Relaxed structures from a DFT study of an O vacancy near the interface of amorphous HfO2 on amorphous InGaZn4O7

They can include metastable forms and reference structures, such as a clean host or a free molecule. Learned potentials proposed many of the starting structures, and made any amorphous part.

A periodic cell (Ga22Hf80In22O313Zn88, charge +1, net moment 1 μB), relaxed in HSE06:
525
Lattice="11 11 0 -11 11 0 0 0 26.5684" pbc="T T T"
O -6.619 8.62 0.128
O 4.359 8.64 0.237
O 0.052 7.182 0.56
O 2.952 17.479 0.65
O -0.043 18.123 0.551
O 2.96 6.561 0.655
In 1.488 2.515 0.839
O 6.791 8.966 0.834
In 1.493 13.509 0.847
Zn 2.43 8.442 0.906
O -4.234 8.948 0.903
O -1.309 9.497 0.861
O -1.284 20.502 0.875
Zn 0.071 10.86 0.988
Zn -3.656 7.087 1.103
Zn -3.648 18.098 1.108
Zn 0.162 21.791 1.054
O -4.831 5.535 1.322
O -4.885 16.594 1.347
O 1.346 4.49 1.426
Zn -8.146 8.366 1.435
Zn -5.069 12.779 1.407
Zn 5.913 12.781 1.414
O -9.138 9.966 1.496
O 1.747 10.033 1.527
O -5.828 10.969 1.514
O 5.151 10.973 1.496
O 1.307 15.468 1.457
In -3.042 10.491 1.575
In 7.975 10.493 1.565
O -0.111 1.596 2.015
Zn 4.435 6.335 2
O -0.14 12.614 1.996
Zn 4.419 17.021 1.967
Zn 3.307 11.012 2.142
Zn -0.823 7.938 2.182
Zn -7.672 11.061 2.156
Zn -0.816 18.921 2.183
O -3.174 12.409 2.304
O 7.835 12.412 2.297
Zn 5.473 9.084 2.378
Zn -5.474 9.135 2.491
O 2.635 12.83 2.47
O -8.357 12.87 2.461
O -5.559 14.214 2.587
O 5.409 14.21 2.587
O -2.099 4.108 2.678
Zn -4.08 4.354 2.699
O -2.122 15.117 2.693
Zn -4.104 15.427 2.715
Ga -1.683 2.349 2.757
O -2.549 7.23 2.774
Ga -1.702 13.362 2.764
O -2.55 18.218 2.775
O -6.775 7.799 2.873
Zn 1.52 5.235 3.143
Zn 1.486 16.162 3.206
O 7.023 9.89 3.513
O 3.49 5.609 3.583
O -3.954 9.93 3.571
O 3.465 16.407 3.614
Zn 1.014 1.861 3.716
O 0.119 6.474 3.681
Zn 0.993 12.821 3.705
In -7.231 14.224 3.683
In 3.741 14.191 3.721
O 0.125 17.484 3.672
O -0.713 9.146 3.926
O 4.02 10.37 3.936
O -0.73 20.154 3.916
O -7.01 10.566 4.007
In -1.952 5.68 4.117
In -1.941 16.683 4.132
O 1.789 3.585 4.373
Zn -2.789 8.644 4.414
Zn 8.192 8.623 4.377
Zn 5.77 11.13 4.382
Zn -5.218 11.219 4.387
O 1.738 14.508 4.42
O -1.006 1.875 4.493
O -1.016 12.854 4.491
O -3.9 4.842 4.628
O 2.243 8.238 4.579
O -3.903 15.87 4.644
Ga 3.631 18.039 4.596
O 2.194 19.336 4.603
Zn -0.849 10.921 4.719
Zn 10.145 10.929 4.714
Ga 0.42 7.926 4.776
Ga 0.405 18.935 4.78
Ga 3.455 6.814 5.011
O 5.005 13.006 5.011
O -5.99 13.076 5.03
O -9.708 11.306 5.087
O 1.323 11.256 5.078
Ga 2.764 9.946 5.154
Ga -8.256 10.019 5.169
Zn -4.627 14.348 5.492
Zn 6.347 14.321 5.471
O -2.702 7.169 5.658
O -5.937 7.373 5.699
O 5.04 7.363 5.707
O -2.713 18.178 5.665
Zn 1.004 4.617 5.866
O -0.967 4.927 5.863
Zn 1.06 15.659 5.906
O -0.945 15.935 5.866
Zn -1.454 3.027 6.093
Zn -4.474 6.114 6.077
O -2.093 10.404 6.108
O 8.906 10.422 6.105
Zn -1.41 14.034 6.098
Zn -4.463 17.135 6.1
O 2.378 5.975 6.336
O 2.379 17.069 6.279
O 6 10.798 6.378
O -4.986 10.852 6.376
O 0.128 7.906 6.59
Ga 1.218 12.306 6.634
O 0.08 18.92 6.582
Ga 1.195 1.315 6.656
Zn -5.638 8.977 6.749
O -3.217 13.41 6.734
O 7.756 13.391 6.729
Zn 5.314 8.936 6.844
Zn -6.324 12.316 6.769
Zn 4.691 12.279 6.768
O 0.474 2.965 6.911
O -7.69 9.506 6.884
O 3.274 9.461 6.892
Ga -3.31 11.498 6.937
Ga 7.668 11.477 6.942
O 0.493 13.954 6.911
O -5.647 15.491 6.903
O 5.358 15.479 6.878
In -1.541 6.55 7.319
In -1.533 17.552 7.323
Zn -0.81 9.552 7.355
O -8.14 12.124 7.416
O 2.876 12.094 7.401
Zn -0.834 20.552 7.36
Zn 3.713 16.284 7.487
Zn 3.728 5.213 7.624
Zn 1.98 18.634 7.564
O 0.129 0.267 7.721
Zn 1.943 7.634 7.677
O 0.132 11.271 7.702
O -3.368 5.518 7.98
O -3.373 16.528 7.988
O -4.657 8.338 8.356
O 6.269 8.307 8.433
In 6.581 14.646 8.417
In -4.398 14.658 8.425
Ga -8.326 10.445 8.477
Ga 2.679 10.446 8.489
O -5.759 13.034 8.51
O 5.252 13.001 8.501
Zn 0.633 3.876 8.711
O -0.298 5.582 8.724
O -1.618 8.383 8.731
O 7.688 11.232 8.749
O -3.309 11.256 8.745
Zn 0.655 14.876 8.705
O -0.312 16.561 8.726
O -1.621 19.382 8.748
O 3.457 6.861 8.812
O 1.457 9.103 8.9
O 2.62 15.141 8.894
O 3.502 17.886 8.854
O 1.477 20.072 8.852
O 2.593 4.129 8.97
Zn -7.679 13.335 9.23
Zn 3.335 13.351 9.205
Ga 0.262 0.91 9.448
Ga 0.258 11.918 9.432
Zn -6.364 8.349 9.465
In -4.251 6.45 9.606
O -6.796 10.249 9.604
O 4.192 10.228 9.633
Zn -5.25 11.535 9.603
Zn 5.749 11.507 9.619
In -4.255 17.48 9.618
Zn 4.566 8.293 9.694
O -0.308 2.58 9.806
In -3.315 9.344 9.797
In 7.702 9.333 9.834
O -8.941 11.763 9.84
O 2.057 11.788 9.82
O -0.304 13.588 9.802
O 5.36 15.895 10.02
O -5.659 15.935 10.052
In -0.12 8.949 10.282
In -0.07 19.931 10.284
O -0.898 10.891 10.371
O 10.126 10.877 10.389
Zn -2.741 12.356 10.431
Zn 8.273 12.355 10.424
O -3.643 14.129 10.404
O 7.386 14.128 10.393
In 3.31 16.507 10.447
In 3.296 5.545 10.487
Ga -0.713 5.926 10.457
Ga -0.708 16.918 10.458
O -2.557 6.115 10.873
O -4.928 7.979 10.851
O 6.22 8.034 10.939
O -2.555 17.112 10.865
O 4.082 13.106 11.04
O 0.495 7.155 11.072
O -4.096 10.988 11.089
O 6.934 11.003 11.102
O -6.938 13.112 11.066
O 0.541 18.121 11.054
Zn -5.441 14.372 11.368
Zn 5.584 14.355 11.358
O -2.076 8.878 11.479
In -7.656 10.983 11.543
In 3.332 11.022 11.544
O -2.012 19.865 11.495
Zn -2.552 4.267 11.63
O 3.734 7.32 11.615
Zn -2.567 15.272 11.629
O -0.532 4.564 11.704
O -0.568 15.559 11.712
Zn -0.234 2.626 11.766
Zn -0.227 13.632 11.76
O -9.389 9.817 11.947
O 1.574 9.912 11.97
Zn 2.022 8.053 12.125
O 2.308 15.618 12.073
O 3.718 17.912 12.071
O 2.402 4.709 12.182
Zn -1.567 10.633 12.238
Zn 9.44 10.626 12.244
Zn 2.056 18.96 12.165
O -1.918 12.609 12.287
O 9.091 12.612 12.299
Zn -8.249 13.697 12.414
Zn 2.756 13.698 12.411
Zn -2.683 7.388 12.545
Zn -2.723 18.392 12.523
Ga -5.822 7.946 12.562
Ga 5.172 8.025 12.601
O -6.275 9.728 12.577
O 4.742 9.826 12.624
Zn -4.626 10.786 12.942
O 1.033 1.857 12.968
Zn 6.413 10.828 12.954
O 1.02 12.883 12.988
Zn 0.565 5.492 13.085
Zn 0.557 16.457 13.073
O -5.853 15.004 13.199
O 5.157 15.03 13.161
O -4.444 7.041 13.419
O 6.521 7.021 13.422
O -7.247 11.922 13.466
O 3.701 12.005 13.461
O -2.8 4.122 13.555
O -2.816 15.104 13.553
Zn 3.494 16.144 13.61
O 1.451 7.166 13.735
Zn -9.94 10.857 13.694
Zn 1.044 10.905 13.714
Zn 3.491 4.97 13.825
O -4.45 12.61 13.802
O 6.559 12.647 13.796
O 1.385 18.131 13.777
O -1.414 6.673 13.872
O -0.799 9.986 13.876
Ga -2.728 13.277 13.857
Ga 8.289 13.295 13.87
O -1.473 17.67 13.885
O -0.793 20.985 13.892
Zn -4.496 5.098 13.974
Zn -4.498 16.09 13.97
Zn -0.23 8.145 14.32
O -3.834 9.601 14.297
O 7.179 9.59 14.279
Zn -0.268 19.122 14.33
O 2.937 3.136 14.433
O 2.962 14.252 14.421
O -0.063 4.293 14.639
O 4.5 8.161 14.636
Zn -6.914 10.248 14.612
Zn 4.067 10.309 14.594
O -0.069 15.29 14.649
O -6.48 8.211 14.737
Hf -6.184 13.202 14.706
Hf 4.814 13.271 14.672
O -8.808 9.729 14.902
O 2.2 9.757 14.92
Hf 1.093 2.676 14.997
Hf 1.146 13.723 14.988
O -1.707 12.528 15.183
O 9.332 12.56 15.192
Hf -1.71 5.283 15.358
Hf 2.58 7.73 15.414
Hf -2.255 10.335 15.381
Hf 8.746 10.331 15.38
Hf -1.725 16.273 15.353
O 3.115 16.78 15.436
Hf 2.569 18.727 15.426
O 3.05 5.756 15.52
Hf 6.512 7.845 15.516
Hf -4.492 7.86 15.531
O -3.723 5.914 15.612
O -10.035 11.838 15.59
O 0.975 11.888 15.608
O -3.739 16.895 15.615
O -6.221 11.676 16.041
O 4.772 11.714 16.004
O 5.119 14.794 16.035
O 0.643 7.937 16.135
O -2.52 8.357 16.117
O -5.944 14.767 16.054
O -2.536 19.353 16.116
O -2.793 3.785 16.238
O -2.815 14.768 16.229
O 0.636 18.96 16.162
O 7.539 11.484 16.534
O -0.733 10.006 16.613
O -3.45 11.452 16.579
O -0.764 21.004 16.641
O 1.792 3.3 16.814
O 1.83 14.337 16.821
Hf -9.698 10.272 16.872
Hf 1.317 10.296 16.871
O -5.613 6.568 17.023
O 5.388 6.586 17.01
O -5.121 9.097 17.027
O 5.843 9.121 16.962
O -1.172 6.04 17.145
Hf 3.394 15.645 17.106
O -1.186 17.037 17.139
Hf 3.352 4.607 17.19
O -8.104 8.766 17.2
O 2.906 8.756 17.19
Hf -2.266 13.079 17.216
Hf 8.731 13.086 17.227
Hf -4.401 4.73 17.375
Hf -4.418 15.704 17.37
Hf -0.897 8.053 17.458
Hf -0.911 19.042 17.474
Hf 5.848 11.082 17.647
Hf -5.146 11.06 17.689
O -0.76 3.517 18.076
O -9.073 11.7 18.079
O 1.941 11.718 18.083
O -0.761 14.514 18.052
Hf -6.529 7.924 18.194
Hf 4.484 7.93 18.184
O -0.855 1.042 18.301
O -0.862 12.035 18.306
O -3.77 13.833 18.319
O 7.243 13.872 18.329
O 2.975 17.223 18.315
O 2.993 6.226 18.367
Hf 0.893 2.299 18.524
Hf 0.901 13.32 18.513
O -6.117 15.252 18.519
O 4.881 15.263 18.491
O 0.342 9.391 18.637
O -3.336 16.776 18.731
O 0.312 20.401 18.656
O -3.317 5.818 18.753
O -2.235 8.661 18.929
O -2.264 19.664 18.923
O -6.277 9.874 18.978
O 4.745 9.884 18.952
O -3.525 11.256 19.044
O 7.492 11.29 18.997
O 2.324 3.802 19.198
Hf -1.452 5.101 19.199
O -5.915 12.479 19.23
O 5.094 12.492 19.203
O 2.307 14.799 19.231
Hf -1.472 16.09 19.186
O 0.306 17.873 19.349
O 0.319 6.867 19.367
Hf -1.648 10.607 19.573
Hf 9.354 10.605 19.565
O -5.365 7.423 19.841
O 5.638 7.442 19.849
Hf 1.855 5.679 20.102
Hf -6.819 14.214 20.109
Hf 4.178 14.236 20.081
Hf 1.848 16.682 20.075
Hf -3.34 7.683 20.297
Hf 7.657 7.713 20.324
Hf -3.811 12.969 20.318
Hf 7.195 12.98 20.306
O -2.36 3.63 20.387
Hf 1.06 8.755 20.374
O -2.365 14.611 20.368
Hf 1.055 19.76 20.378
O 0.62 1.997 20.529
Hf 4.345 10.973 20.535
O 0.608 12.998 20.517
O -8.617 10.305 20.57
O 2.39 10.301 20.552
Hf -6.658 10.957 20.568
O 2.755 18.573 20.613
O -0.059 4.676 20.746
O 2.748 7.563 20.655
O -0.077 15.673 20.729
O 8.968 12.115 20.846
O -2.014 6.4 20.933
O -2.034 12.107 20.863
O -2.032 17.398 20.922
O -0.131 10.327 21.053
O -5.109 14.406 21.116
O 5.889 14.404 21.107
O -0.135 21.337 21.06
O 3.553 4.967 21.214
O -7.683 12.654 21.191
O 3.314 12.664 21.151
O 3.575 16.008 21.181
O -2.651 9.502 21.301
O 8.343 9.513 21.289
O -4.857 11.51 21.447
O 6.149 11.508 21.427
Hf -1.004 2.725 21.576
Hf -1.01 13.726 21.571
Hf -6.315 7.378 21.672
Hf 4.683 7.396 21.681
Hf -9.433 11.7 21.843
Hf 1.57 11.711 21.809
O -6.295 9.433 21.904
O 4.697 9.454 21.882
O -0.048 7.977 22.091
O -0.072 18.991 22.078
O -4.293 7.974 22.166
O 6.696 7.998 22.189
O 1.406 5.947 22.348
O 1.393 16.953 22.3
Hf -0.773 16.883 22.439
Hf -0.774 5.882 22.455
O -5.266 5.88 22.659
O 5.713 5.889 22.667
Hf -4.416 10.031 22.724
Hf 6.539 10.056 22.742
O -3.159 13.535 22.678
O 7.845 13.523 22.676
Hf -1.135 9.858 22.843
Hf 9.856 9.871 22.848
O -0.15 12.159 22.948
O -0.174 1.147 22.951
O 1.723 3.267 22.979
O -9.361 9.722 23.007
O 1.63 9.724 22.994
O 1.742 14.3 22.982
Hf -4.47 15.069 22.976
Hf 6.54 15.066 22.96
Hf 2.971 15.716 23.136
O -0.711 3.933 23.199
Hf 2.954 4.673 23.16
O -0.713 14.942 23.191
O -2.723 5.493 23.427
O 3.558 7.35 23.374
O -2.741 16.489 23.42
O 3.547 18.253 23.355
Hf 1.526 7.72 23.482
Hf 1.516 18.714 23.465
O -2.727 10.881 23.569
O 8.251 10.882 23.568
O -6.386 14.475 23.633
O 4.621 14.486 23.627
O 2.386 12.013 23.735
O -2.169 8.271 23.81
O -8.654 11.998 23.786
O -2.213 19.3 23.821
Hf -3.894 7.069 24.102
Hf -3.885 18.067 24.104
O -5.282 11.589 24.241
O 5.711 11.553 24.23
Hf 0.531 2.466 24.49
O -0.018 6.721 24.518
O 5.905 8.814 24.535
O -4.949 8.884 24.504
Hf 0.527 13.512 24.476
O -0.056 17.729 24.472
O -0.209 9.656 24.729
Hf -3.253 12.512 24.651
Hf 7.753 12.516 24.653
O -0.221 20.66 24.727
Hf 4.047 12.9 24.845
Zn -1.869 4.149 24.89
O 2.526 5.728 24.878
Hf 1.815 10.491 24.939
Hf -6.947 12.878 24.853
Zn -1.884 15.153 24.894
O 2.45 16.679 24.866
Hf -9.168 10.432 24.996
O -3.843 14.582 24.974
O 7.174 14.583 24.957
O -1.468 2.104 25.115
O -1.474 13.118 25.096
O -5.405 6.128 25.266
O 5.609 6.102 25.279
O 2.163 8.47 25.321
O 2.147 19.414 25.275
Hf 3.999 7.222 25.433
Hf -7.101 7.165 25.47
O 2.389 2.923 25.581
O 2.396 13.903 25.593
Hf -1.156 19.098 25.65
O -0.016 4.123 25.726
Hf -1.153 8.101 25.652
O -0.027 15.126 25.728
O -7.345 11.025 25.756
O 3.631 11.03 25.75
O -2.785 6.965 25.916
O -2.797 17.963 25.911
O 0.816 0.886 26.046
O 0.794 11.915 26.005
Hf -5.449 10.18 26.06
Hf 5.539 10.201 26.064
O -3.728 11.392 26.32
O 7.255 11.404 26.315
Zn -5.123 15.396 26.302
Zn 5.903 15.402 26.258
Hf 1.11 5.644 26.361
O -5.91 13.597 26.382
O 5.115 13.595 26.361
Hf 1.087 16.644 26.403
